Relaxed structures from a DFT study of P on Si's site at the perfect screw dislocation in SiC (F-43m)

They can include metastable forms and reference structures, such as a clean host or a free molecule. Learned potentials proposed many of the starting structures, and made any amorphous part.

The defect in the dipole's cell (C288PSi287, charge +1), relaxed in r2SCAN:
576
Lattice="16.3671 -15.1168 1.5399 15.8743 15.1168 -1.5401 0 0 12.3218" pbc="T T T"
Si 23.153 7.869 -0.748
C 10.64 7.189 -0.563
C 21.359 7.274 -0.59
Si 10.642 5.302 -0.515
Si 12.42 7.83 -0.462
Si 19.551 10.425 -0.46
C 14.234 4.71 -0.379
C 19.58 4.759 -0.438
Si 16.01 5.357 -0.375
C 15.999 7.245 -0.408
Si 17.779 7.891 -0.438
C 12.413 9.727 -0.437
C 17.768 9.78 -0.397
Si 14.193 10.364 -0.365
Si 14.262 2.821 -0.271
C 14.161 12.25 -0.259
Si 15.936 12.911 -0.225
C 10.923 -0.393 0.049
Si 31.347 0.308 0.016
Si 23.098 0.422 -0.03
C 15.878 14.795 -0.03
Si 4.424 0.369 0.068
C 19.778 -2.81 0.31
Si 10.877 -2.282 0.296
C 4.373 2.249 0.298
Si 27.686 2.779 0.322
Si 21.549 -2.157 0.369
C 25.908 2.11 0.407
C 9.128 -2.992 0.523
Si 6.147 2.868 0.504
Si 9.095 -4.819 0.601
C 6.142 4.755 0.584
C 23.402 -5.346 0.674
Si 24.061 5.345 0.694
C 24.065 7.23 0.738
C 7.284 -5.364 0.841
Si 7.937 5.337 0.819
C 7.942 7.228 0.775
Si 25.182 -4.75 0.922
C 22.259 4.783 0.921
Si 9.735 7.824 0.934
C 25.166 -2.821 0.998
Si 22.255 2.925 0.998
Si 20.463 7.906 0.988
C 20.459 9.797 1.035
Si 5.423 -2.137 1.144
C 8.271 -0.462 1.121
C 9.805 2.144 1.076
C 11.551 4.685 1.07
Si 13.33 5.328 1.135
Si 18.684 5.383 1.111
C 13.319 7.219 1.096
C 18.679 7.271 1.085
Si 15.099 7.861 1.132
Si 11.513 10.342 1.095
C 3.648 -2.8 1.202
Si 26.939 -2.242 1.222
C 20.493 2.249 1.213
Si 11.576 2.794 1.18
C 16.908 4.738 1.174
C 15.086 9.75 1.168
Si 16.864 10.397 1.169
C 15.164 2.195 1.307
Si 16.93 2.85 1.282
C 16.831 12.284 1.282
C 26.852 -0.374 1.452
C 18.752 -0.293 1.534
Si 1.754 0.34 1.548
Si 9.948 0.265 1.463
Si 15.225 0.308 1.511
Si 28.657 0.283 1.545
Si 20.485 0.36 1.45
C 13.474 -0.351 1.558
C 5.317 -0.257 1.576
C 15.408 -12.925 1.746
Si 13.519 -2.236 1.748
Si 17.177 -12.266 1.77
C 17.086 -2.834 1.767
Si 18.85 -2.176 1.783
C 28.601 2.16 1.806
Si 3.475 2.875 1.84
C 17.154 -10.381 1.877
Si 13.575 -9.796 1.915
Si 18.93 -9.734 1.941
Si 15.346 -7.258 1.919
C 15.337 -5.372 1.882
Si 17.111 -4.721 1.882
C 11.755 -2.889 1.852
C 11.792 -10.447 1.978
C 13.566 -7.909 1.953
C 18.925 -7.847 1.968
C 20.707 -5.318 2.019
Si 11.765 -4.774 1.957
Si 8.181 -2.25 2.01
Si 9.985 -7.287 2.12
Si 20.707 -7.209 2.066
C 9.986 -5.409 2.121
C 22.509 -2.794 2.055
Si 6.998 0.444 2.106
C 7.053 2.308 2.097
Si 24.976 2.805 2.101
Si 22.496 -4.698 2.151
C 24.98 4.693 2.16
Si 23.156 7.878 2.333
Si 6.377 -4.696 2.444
C 8.858 4.697 2.432
C 26.104 -5.41 2.474
C 6.385 -2.795 2.539
Si 23.116 0.445 2.489
C 23.173 2.307 2.495
Si 8.859 2.803 2.496
Si 21.362 5.394 2.503
C 10.635 7.207 2.518
C 21.363 7.276 2.494
Si 24.296 -2.25 2.59
C 19.582 4.761 2.643
Si 10.644 5.314 2.565
Si 12.418 7.837 2.62
Si 17.777 7.889 2.642
C 12.408 9.728 2.65
Si 19.548 10.419 2.62
C 27.874 -2.888 2.729
C 14.23 4.707 2.701
Si 16.007 5.355 2.705
C 15.997 7.244 2.672
C 17.766 9.777 2.683
Si 14.187 10.37 2.718
Si 2.727 -2.176 2.806
Si 29.639 -2.233 2.842
C 12.481 2.161 2.783
C 17.83 2.226 2.842
Si 14.254 2.816 2.811
Si 19.595 2.877 2.751
C 14.159 12.258 2.828
Si 15.929 12.913 2.86
C 29.593 -0.351 3.03
C 21.439 -0.257 3.015
Si 12.534 0.278 3.046
Si 17.873 0.34 3.042
C 10.732 -0.376 3.134
C 2.629 -0.293 3.056
C 16.128 -0.321 3.079
Si 26.066 0.271 3.131
Si 31.348 0.31 3.078
Si 4.366 0.359 3.14
C 15.866 14.798 3.055
C 18.075 -12.892 3.288
Si 14.503 -12.3 3.32
C 14.421 -2.866 3.303
Si 16.183 -2.207 3.272
C 14.477 -10.414 3.43
Si 16.255 -9.761 3.426
C 18.017 -5.338 3.449
Si 14.44 -4.751 3.414
C 19.771 -2.8 3.391
Si 10.835 -2.253 3.376
Si 21.539 -2.136 3.446
C 4.371 2.25 3.378
Si 27.697 2.798 3.413
C 19.827 -10.358 3.488
C 16.245 -7.875 3.46
Si 12.671 -7.285 3.512
Si 18.024 -7.227 3.49
C 12.667 -5.402 3.483
Si 19.795 -4.692 3.513
C 24.392 -0.463 3.47
C 25.926 2.144 3.515
Si 10.894 -9.808 3.566
Si 21.607 -9.728 3.629
C 10.89 -7.928 3.614
C 21.607 -7.845 3.639
C 9.046 -2.821 3.599
Si 6.136 2.923 3.595
Si 9.066 -4.744 3.678
C 6.138 4.784 3.672
Si 23.397 -7.25 3.8
C 23.405 -5.364 3.753
Si 24.057 5.341 3.774
C 24.063 7.228 3.815
C 7.28 -5.346 3.922
Si 7.94 5.344 3.901
C 7.943 7.233 3.859
Si 25.212 -4.821 3.994
C 22.264 4.755 4.008
Si 9.735 7.827 4.031
C 25.249 -2.992 4.072
Si 22.266 2.871 4.088
C 11.545 4.676 4.15
Si 20.459 7.905 4.068
C 20.452 9.79 4.117
Si 5.423 -2.159 4.222
C 9.785 2.117 4.178
Si 13.327 5.323 4.216
Si 18.683 5.382 4.192
C 13.318 7.217 4.177
C 18.676 7.268 4.165
Si 15.099 7.861 4.212
C 15.086 9.75 4.248
Si 11.513 10.339 4.188
Si 16.866 10.399 4.249
C 3.646 -2.81 4.28
Si 26.994 -2.278 4.296
C 20.495 2.249 4.294
Si 11.566 2.78 4.267
C 16.907 4.737 4.254
C 15.164 2.195 4.384
Si 16.929 2.85 4.36
C 16.834 12.287 4.362
C 27.045 -0.392 4.539
Si 20.541 0.371 4.523
C 13.472 -0.354 4.606
C 5.258 -0.291 4.633
C 18.782 -0.285 4.612
Si 1.751 0.34 4.639
Si 15.221 0.306 4.573
Si 28.74 0.282 4.625
Si 6.979 0.417 4.622
Si 9.901 0.24 4.721
C 15.41 -12.923 4.823
Si 17.178 -12.267 4.849
Si 13.515 -2.24 4.816
C 11.751 -2.896 4.909
C 17.088 -2.83 4.852
Si 18.853 -2.169 4.866
C 28.621 2.163 4.886
Si 3.475 2.876 4.924
C 17.154 -10.381 4.957
Si 13.579 -9.789 4.997
Si 18.93 -9.735 5.02
C 13.569 -7.903 5.037
C 18.924 -7.849 5.047
Si 15.348 -7.255 5.001
C 15.338 -5.369 4.965
Si 11.763 -4.778 5.026
Si 17.113 -4.718 4.964
C 11.799 -10.434 5.064
Si 20.705 -7.216 5.144
C 20.7 -5.328 5.097
C 22.488 -2.822 5.112
C 24.385 -0.471 5.145
Si 9.983 -7.29 5.182
C 9.983 -5.41 5.17
Si 22.485 -4.712 5.221
C 7.042 2.24 5.156
Si 24.959 2.802 5.18
C 24.971 4.692 5.243
Si 8.175 -2.302 5.267
Si 23.153 7.869 5.414
Si 6.367 -4.71 5.533
Si 24.29 -2.3 5.484
C 8.849 4.691 5.511
C 26.103 -5.407 5.586
C 6.366 -2.823 5.641
C 8.264 -0.472 5.607
C 23.164 2.241 5.598
Si 8.839 2.795 5.575
Si 10.642 5.303 5.646
Si 21.359 5.396 5.575
C 10.641 7.191 5.598
C 21.36 7.274 5.571
C 19.581 4.759 5.723
Si 12.42 7.83 5.703
Si 17.779 7.891 5.722
C 12.415 9.727 5.736
Si 19.551 10.425 5.701
Si 19.593 2.876 5.829
C 14.235 4.709 5.781
Si 16.01 5.357 5.785
C 15.999 7.245 5.752
C 17.769 9.78 5.763
Si 14.193 10.365 5.8
C 27.87 -2.893 5.854
Si 2.732 -2.169 5.887
Si 29.635 -2.235 5.936
C 12.499 2.164 5.864
C 17.828 2.226 5.921
Si 14.263 2.821 5.89
C 14.16 12.252 5.914
Si 15.935 12.912 5.941
Si 26.02 0.247 6.024
C 29.593 -0.352 6.144
C 2.659 -0.286 6.14
C 21.382 -0.289 6.119
Si 12.618 0.278 6.124
Si 17.869 0.34 6.112
Si 23.099 0.42 6.126
C 15.88 14.796 6.132
C 10.923 -0.393 6.21
C 16.114 -0.319 6.156
Si 31.346 0.309 6.176
Si 4.423 0.369 6.228
C 18.074 -12.89 6.37
Si 14.512 -12.293 6.401
C 14.411 -2.861 6.384
Si 16.176 -2.205 6.352
C 14.483 -10.41 6.51
Si 16.258 -9.759 6.507
C 16.248 -7.874 6.54
C 18.018 -5.34 6.531
Si 14.435 -4.748 6.495
C 19.772 -2.809 6.474
Si 10.877 -2.282 6.457
Si 21.541 -2.154 6.526
C 4.374 2.25 6.459
Si 27.689 2.784 6.48
C 19.828 -10.355 6.57
Si 10.888 -9.803 6.647
Si 12.666 -7.281 6.593
Si 18.026 -7.227 6.571
C 12.659 -5.395 6.564
Si 19.796 -4.697 6.593
C 25.908 2.115 6.572
Si 21.607 -9.719 6.72
C 10.882 -7.914 6.696
C 21.609 -7.836 6.724
C 9.128 -2.992 6.684
Si 6.148 2.869 6.665
C 6.143 4.757 6.745
C 23.402 -5.344 6.834
Si 9.095 -4.819 6.762
Si 23.401 -7.24 6.882
Si 24.063 5.344 6.856
C 7.944 7.231 6.936
C 24.066 7.229 6.9
C 7.284 -5.364 7.002
Si 7.937 5.338 6.979
Si 25.183 -4.747 7.074
C 22.26 4.783 7.083
Si 9.736 7.822 7.094
Si 20.463 7.906 7.148
C 25.166 -2.819 7.158
C 9.805 2.144 7.237
Si 22.256 2.925 7.159
C 11.552 4.684 7.23
C 18.679 7.27 7.245
C 20.459 9.797 7.195
Si 5.423 -2.137 7.304
C 8.271 -0.462 7.282
Si 11.576 2.794 7.34
C 16.908 4.737 7.335
Si 13.331 5.324 7.296
Si 18.684 5.383 7.272
C 13.322 7.214 7.258
Si 15.101 7.859 7.293
C 15.089 9.748 7.33
Si 11.513 10.328 7.265
Si 16.867 10.396 7.33
C 3.648 -2.799 7.362
Si 26.941 -2.24 7.37
C 20.493 2.25 7.375
Si 16.93 2.85 7.443
C 16.835 12.284 7.444
C 15.164 2.195 7.468
C 26.854 -0.374 7.612
Si 9.948 0.265 7.624
Si 20.484 0.362 7.611
C 13.474 -0.351 7.718
C 5.317 -0.256 7.737
C 18.752 -0.292 7.696
Si 1.755 0.341 7.708
Si 15.225 0.308 7.672
Si 28.661 0.285 7.697
C 15.412 -12.922 7.906
Si 17.179 -12.265 7.931
C 17.085 -2.833 7.93
Si 13.519 -2.236 7.909
Si 18.848 -2.175 7.946
C 17.156 -10.379 8.038
C 15.337 -5.371 8.044
Si 17.112 -4.72 8.043
C 11.755 -2.889 8.013
C 28.603 2.161 7.965
Si 3.477 2.877 8.001
C 11.793 -10.443 8.14
Si 13.576 -9.793 8.075
Si 18.932 -9.732 8.101
C 13.567 -7.907 8.115
C 18.928 -7.844 8.129
Si 15.347 -7.257 8.08
Si 11.765 -4.774 8.119
Si 20.71 -7.206 8.226
C 20.71 -5.315 8.18
C 22.514 -2.793 8.22
Si 8.182 -2.25 8.171
Si 9.985 -7.287 8.282
C 9.986 -5.409 8.282
Si 22.499 -4.694 8.31
Si 6.998 0.444 8.267
C 7.053 2.309 8.258
Si 24.981 2.798 8.258
C 24.983 4.687 8.324
Si 23.156 7.878 8.494
C 26.107 -5.405 8.635
Si 6.378 -4.697 8.605
Si 23.113 0.446 8.645
C 8.858 4.698 8.592
C 6.385 -2.795 8.7
Si 24.299 -2.235 8.734
C 23.176 2.306 8.656
Si 8.859 2.803 8.657
Si 10.645 5.312 8.726
Si 21.362 5.394 8.664
C 10.636 7.206 8.679
C 21.363 7.276 8.655
C 19.582 4.761 8.805
C 15.998 7.242 8.833
Si 12.422 7.828 8.78
Si 17.779 7.888 8.803
C 12.413 9.722 8.809
C 17.768 9.776 8.844
Si 19.55 10.419 8.781
C 12.481 2.16 8.944
Si 19.595 2.877 8.912
C 14.231 4.704 8.862
Si 16.008 5.353 8.866
Si 14.194 10.365 8.878
C 27.852 -2.866 8.952
Si 2.73 -2.175 8.967
Si 29.655 -2.224 9.012
C 17.83 2.227 9.003
Si 14.255 2.814 8.972
C 14.166 12.256 8.99
Si 15.939 12.913 9.021
C 2.63 -0.292 9.217
C 16.127 -0.32 9.24
C 21.44 -0.257 9.177
C 29.596 -0.348 9.19
Si 12.534 0.278 9.207
Si 17.872 0.34 9.204
Si 31.354 0.312 9.238
C 15.867 14.797 9.216
C 10.731 -0.376 9.295
Si 26.061 0.259 9.268
Si 4.367 0.36 9.301
C 18.076 -12.89 9.45
Si 16.182 -2.206 9.434
Si 14.505 -12.299 9.479
C 14.421 -2.866 9.465
Si 10.835 -2.253 9.537
C 4.371 2.251 9.54
C 14.478 -10.413 9.591
C 19.829 -10.355 9.649
Si 16.256 -9.76 9.587
C 16.247 -7.874 9.621
C 12.667 -5.402 9.644
C 18.019 -5.337 9.611
Si 14.44 -4.751 9.576
C 19.775 -2.798 9.553
Si 21.542 -2.133 9.608
C 24.391 -0.467 9.629
Si 27.699 2.792 9.568
Si 10.895 -9.809 9.727
Si 12.671 -7.286 9.673
Si 18.026 -7.226 9.651
Si 19.798 -4.691 9.674
C 25.933 2.124 9.679
Si 21.61 -9.724 9.79
C 10.89 -7.929 9.776
C 21.612 -7.838 9.8
Si 9.066 -4.744 9.839
C 9.046 -2.821 9.76
Si 6.136 2.923 9.756
C 6.138 4.785 9.833
C 23.419 -5.346 9.916
Si 24.058 5.339 9.934
Si 23.404 -7.244 9.962
C 7.943 7.233 10.02
C 24.063 7.226 9.976
C 7.28 -5.347 10.083
Si 7.94 5.343 10.062
Si 25.23 -4.825 10.159
Si 22.266 2.87 10.248
C 22.264 4.754 10.169
Si 9.735 7.82 10.193
Si 20.459 7.905 10.229
C 25.313 -2.967 10.254
C 9.785 2.117 10.339
C 11.546 4.675 10.311
C 13.319 7.213 10.337
C 18.676 7.268 10.326
C 20.452 9.79 10.278
Si 11.511 10.32 10.34
C 3.648 -2.81 10.44
Si 5.424 -2.159 10.383
Si 11.566 2.779 10.428
C 16.907 4.737 10.415
Si 13.328 5.32 10.377
Si 18.682 5.382 10.353
Si 15.101 7.858 10.373
C 15.089 9.748 10.408
Si 16.869 10.397 10.409
P 27.003 -2.285 10.457
C 15.164 2.194 10.545
C 20.495 2.249 10.455
Si 16.929 2.85 10.522
C 16.839 12.286 10.522
C 27.044 -0.462 10.677
Si 15.221 0.306 10.734
Si 20.541 0.371 10.684
C 13.472 -0.354 10.767
C 5.259 -0.291 10.794
C 18.782 -0.285 10.773
Si 1.753 0.34 10.8
Si 28.749 0.266 10.781
Si 6.98 0.417 10.783
Si 9.901 0.24 10.881
C 15.41 -12.923 10.983
Si 17.179 -12.266 11.01
C 17.089 -2.83 11.013
Si 13.515 -2.24 10.977
Si 18.854 -2.169 11.027
C 28.609 2.143 11.045
C 17.155 -10.381 11.118
C 15.339 -5.369 11.126
Si 17.114 -4.718 11.125
C 11.751 -2.896 11.07
Si 3.475 2.876 11.085
C 11.799 -10.44 11.225
Si 13.578 -9.791 11.157
Si 18.931 -9.734 11.182
C 13.569 -7.905 11.198
C 18.926 -7.848 11.208
Si 15.347 -7.256 11.162
Si 11.763 -4.778 11.187
Si 9.983 -7.29 11.343
Si 20.708 -7.214 11.306
C 9.983 -5.411 11.331
C 20.706 -5.326 11.257
C 22.508 -2.821 11.27
C 24.389 -0.468 11.307
C 7.042 2.24 11.316
Si 24.957 2.798 11.341
Si 22.491 -4.71 11.387
Si 8.175 -2.302 11.428
C 24.971 4.688 11.403
C 26.102 -5.41 11.748
Si 6.367 -4.71 11.694
Si 24.298 -2.291 11.668
Si 8.839 2.795 11.736
C 8.849 4.69 11.671
Si 21.358 5.396 11.735
C 6.366 -2.822 11.802
C 8.264 -0.472 11.768
C 23.164 2.24 11.757
C 27.842 -2.881 11.953
Si 2.736 -2.17 12.047
C 12.499 2.164 12.025
Si 19.593 2.876 11.99
Si 29.649 -2.23 12.087
C 17.827 2.226 12.083
Si 26.008 0.239 12.201
C 29.59 -0.357 12.304
C 2.66 -0.286 12.301
C 16.113 -0.319 12.317
C 21.383 -0.292 12.279
Si 12.617 0.278 12.285
Si 17.869 0.34 12.274
C 18.073 -12.891 12.531
C 14.411 -2.861 12.544
Si 16.176 -2.205 12.513
Si 14.509 -12.302 12.561
C 14.478 -10.417 12.671
C 19.828 -10.356 12.731
Si 16.256 -9.763 12.667
C 16.246 -7.877 12.701
Si 18.025 -7.229 12.732
C 12.658 -5.396 12.725
C 18.018 -5.341 12.691
Si 14.435 -4.749 12.656
Si 10.887 -9.806 12.807
Si 12.666 -7.282 12.753
Si 19.797 -4.698 12.754
Si 21.606 -9.72 12.881
C 10.881 -7.917 12.856
C 21.608 -7.837 12.885
Si 23.401 -7.242 13.045
